Relaxed crystal structures

InSbTe2 (R-3m), relaxed in r2SCAN+rVV10:
{"group": "R-3m", "cell": {"a": 4.443, "c": 21.999}, "sites": [["In", "3a", 0, 0, 0], ["Sb", "3b", 0, 0, 0.5], ["Te", "6c", 0, 0, 0.2469]]}

CsIn2Sb3 (Pm), relaxed in r2SCAN+rVV10:
{"group": "Pm", "cell": {"a": 7.846, "b": 4.553, "c": 14.091, "beta": 110.3}, "sites": [["Sb", "1a", 0, 0, 0], ["Sb", "1b", 0.5292, 0.5, -0.0166], ["In", "1a", 0.385, 0, 0.051], ["In", "1b", 0.91, 0.5, 0.092], ["Sb", "1a", 0.5174, 0, 0.2639], ["Sb", "1b", 1.048, 0.5, 0.3093], ["In", "1a", 0.8934, 0, 0.3638], ["In", "1b", 0.4279, 0.5, 0.3516], ["Sb", "1b", 0.6651, 0.5, 0.5609], ["Sb", "1a", 0.9078, 0, 0.5702], ["Cs", "1a", 0.532, 0, 0.7594], ["Cs", "1b", 0.0614, 0.5, 0.8125]]}

In4Sb2Te3 (Imm2), relaxed in r2SCAN+rVV10:
{"group": "Imm2", "cell": {"a": 22.437, "b": 4.498, "c": 6.395}, "sites": [["Te", "2b", 0, 0.5, 0.22], ["In", "4c", 0.0937, 0.5, 0.4942], ["Te", "4c", 0.0873, 0, 0.7717], ["In", "4c", 0.1973, 0, 0.9847], ["Sb", "4c", 0.1978, 0.5, 0.2459]]}

CsIn4Sb5 (Pm), relaxed in r2SCAN+rVV10:
{"group": "Pm", "cell": {"a": 7.922, "b": 4.58, "c": 20.82, "beta": 87.57}, "sites": [["Sb", "1a", 0.006, 0, -0.002], ["Sb", "1b", 0.5205, 0.5, -0.0061], ["In", "1a", 0.342, 0, 0.0423], ["In", "1b", 0.8401, 0.5, 0.0509], ["Sb", "1a", 0.3262, 0, 0.1783], ["Sb", "1b", 0.8249, 0.5, 0.1871], ["In", "1a", 0.6471, 0, 0.2297], ["In", "1b", 0.1605, 0.5, 0.2266], ["Sb", "1a", 0.6277, 0, 0.3665], ["Sb", "1b", 0.1487, 0.5, 0.3628], ["In", "1a", -0.0344, 0, 0.3999], ["In", "1b", 0.4677, 0.5, 0.42], ["Sb", "1a", 0.9493, 0, 0.5348], ["Sb", "1b", 0.4534, 0.5, 0.5584], ["In", "1a", 0.2608, 0, 0.5937], ["In", "1b", 0.8005, 0.5, 0.5905], ["Sb", "1b", 0.9031, 0.5, 0.7222], ["Sb", "1a", 0.1348, 0, 0.7251], ["Cs", "1a", 0.6983, 0, 0.8609], ["Cs", "1b", 0.1918, 0.5, 0.875]]}

In3SbTe2 (P3m1), relaxed in r2SCAN+rVV10:
{"group": "P3m1", "cell": {"a": 4.438, "c": 12.504}, "sites": [["Te", "1a", 0, 0, 0], ["In", "1b", "1/3", "2/3", 0.106], ["In", "1b", "1/3", "2/3", 0.329], ["Sb", "1a", 0, 0, 0.4162], ["In", "1a", 0, 0, 0.6375], ["Te", "1c", "2/3", "1/3", 0.74]]}

In2SbTe (R3m), relaxed in r2SCAN+rVV10:
{"group": "R3m", "cell": {"a": 4.589, "c": 45.751}, "sites": [["Te", "3a", 0, 0, 0], ["In", "3a", 0, 0, 0.3597], ["Sb", "3a", 0, 0, 0.4214], ["In", "3a", 0, 0, 0.7759], ["Sb", "3a", 0, 0, 0.8374], ["In", "3a", 0, 0, 0.1915], ["Te", "3a", 0, 0, 0.2525], ["In", "3a", 0, 0, 0.6183]]}

In4Sb3Te (P3m1), relaxed in r2SCAN+rVV10:
{"group": "P3m1", "cell": {"a": 4.602, "c": 30.27}, "sites": [["Te", "1a", 0, 0, 0], ["In", "1b", "1/3", "2/3", 0.0395], ["Sb", "1b", "1/3", "2/3", 0.1329], ["In", "1c", "2/3", "1/3", 0.1645], ["Sb", "1c", "2/3", "1/3", 0.2577], ["In", "1a", 0, 0, 0.2891], ["Sb", "1a", 0, 0, 0.3823], ["In", "1b", "1/3", "2/3", 0.4137], ["Sb", "1b", "1/3", "2/3", 0.5068], ["In", "1c", "2/3", "1/3", 0.5382], ["Sb", "1c", "2/3", "1/3", 0.6313], ["In", "1a", 0, 0, 0.6628], ["Sb", "1a", 0, 0, 0.756], ["In", "1b", "1/3", "2/3", 0.7867], ["Te", "1b", "1/3", "2/3", 0.8792], ["In", "1c", "2/3", "1/3", 0.9279]]}

KIn5Sb5 (R-3m), relaxed in r2SCAN+rVV10:
{"group": "R-3m", "cell": {"a": 4.608, "c": 132.617}, "sites": [["In", "6c", 0, 0, 0.0106], ["Sb", "6c", 0, 0, 0.3512], ["In", "6c", 0, 0, 0.3724], ["Sb", "6c", 0, 0, 0.7129], ["In", "6c", 0, 0, 0.7342], ["Sb", "6c", 0, 0, 0.0747], ["In", "6c", 0, 0, 0.0959], ["Sb", "6c", 0, 0, 0.4364], ["In", "6c", 0, 0, 0.4576], ["Sb", "6c", 0, 0, 0.799], ["K", "6c", 0, 0, 0.1487]]}

KInSb (P-3m1), relaxed in r2SCAN+rVV10:
{"group": "P-3m1", "cell": {"a": 4.762, "c": 11.002}, "sites": [["In", "2c", 0, 0, 0.1265], ["Sb", "2d", "1/3", "2/3", 0.2257], ["K", "2d", "2/3", "1/3", 0.3896]]}

NaIn6Sb6 (R-3m), relaxed in r2SCAN+rVV10:
{"group": "R-3m", "cell": {"a": 4.633, "c": 142.322}, "sites": [["In", "6c", 0, 0, 0.0099], ["Sb", "6c", 0, 0, 0.6833], ["In", "6c", 0, 0, 0.703], ["Sb", "6c", 0, 0, 0.3763], ["In", "6c", 0, 0, 0.396], ["Sb", "6c", 0, 0, 0.0693], ["In", "6c", 0, 0, 0.0891], ["Sb", "6c", 0, 0, 0.7624], ["In", "6c", 0, 0, 0.7821], ["Sb", "6c", 0, 0, 0.4554], ["In", "6c", 0, 0, 0.4751], ["Sb", "6c", 0, 0, 0.1497], ["Na", "6c", 0, 0, 0.8267]]}

NaIn7Sb7 (P-3m1), relaxed in r2SCAN+rVV10:
{"group": "P-3m1", "cell": {"a": 4.616, "c": 55.262}, "sites": [["In", "2c", 0, 0, 0.0254], ["Sb", "2d", "1/3", "2/3", 0.0431], ["In", "2d", "1/3", "2/3", 0.0941], ["Sb", "2c", 0, 0, 0.1115], ["In", "2c", 0, 0, 0.1624], ["Sb", "2d", "1/3", "2/3", 0.1798], ["In", "2d", "1/3", "2/3", 0.2308], ["Sb", "2c", 0, 0, 0.2482], ["In", "2c", 0, 0, 0.2992], ["Sb", "2d", "1/3", "2/3", 0.3166], ["In", "2d", "1/3", "2/3", 0.3675], ["Sb", "2c", 0, 0, 0.3847], ["In", "2c", 0, 0, 0.4355], ["Sb", "2d", "1/3", "2/3", 0.4562], ["Na", "2d", "2/3", "1/3", 0.4828]]}

NaIn7Sb7 (P3m1), relaxed in r2SCAN+rVV10:
{"group": "P3m1", "cell": {"a": 4.622, "c": 55.087}, "sites": [["In", "1a", 0, 0, 0.0257], ["Sb", "1b", "1/3", "2/3", 0.043], ["In", "1b", "1/3", "2/3", 0.0941], ["Sb", "1c", "2/3", "1/3", 0.1112], ["In", "1c", "2/3", "1/3", 0.1623], ["Sb", "1a", 0, 0, 0.1794], ["In", "1a", 0, 0, 0.2306], ["Sb", "1b", "1/3", "2/3", 0.2476], ["In", "1b", "1/3", "2/3", 0.2988], ["Sb", "1c", "2/3", "1/3", 0.3159], ["In", "1c", "2/3", "1/3", 0.367], ["Sb", "1a", 0, 0, 0.3841], ["In", "1a", 0, 0, 0.4352], ["Sb", "1b", "1/3", "2/3", 0.4523], ["In", "1b", "1/3", "2/3", 0.5035], ["Sb", "1c", "2/3", "1/3", 0.5205], ["In", "1c", "2/3", "1/3", 0.5717], ["Sb", "1a", 0, 0, 0.5888], ["In", "1a", 0, 0, 0.6399], ["Sb", "1b", "1/3", "2/3", 0.657], ["In", "1b", "1/3", "2/3", 0.7081], ["Sb", "1c", "2/3", "1/3", 0.7252], ["In", "1c", "2/3", "1/3", 0.7763], ["Sb", "1a", 0, 0, 0.7933], ["In", "1a", 0, 0, 0.8442], ["Sb", "1b", "1/3", "2/3", 0.8644], ["Na", "1c", "2/3", "1/3", 0.8935], ["Na", "1b", "1/3", "2/3", 0.9283], ["Sb", "1c", "2/3", "1/3", 0.9523], ["In", "1a", 0, 0, 0.9749]]}
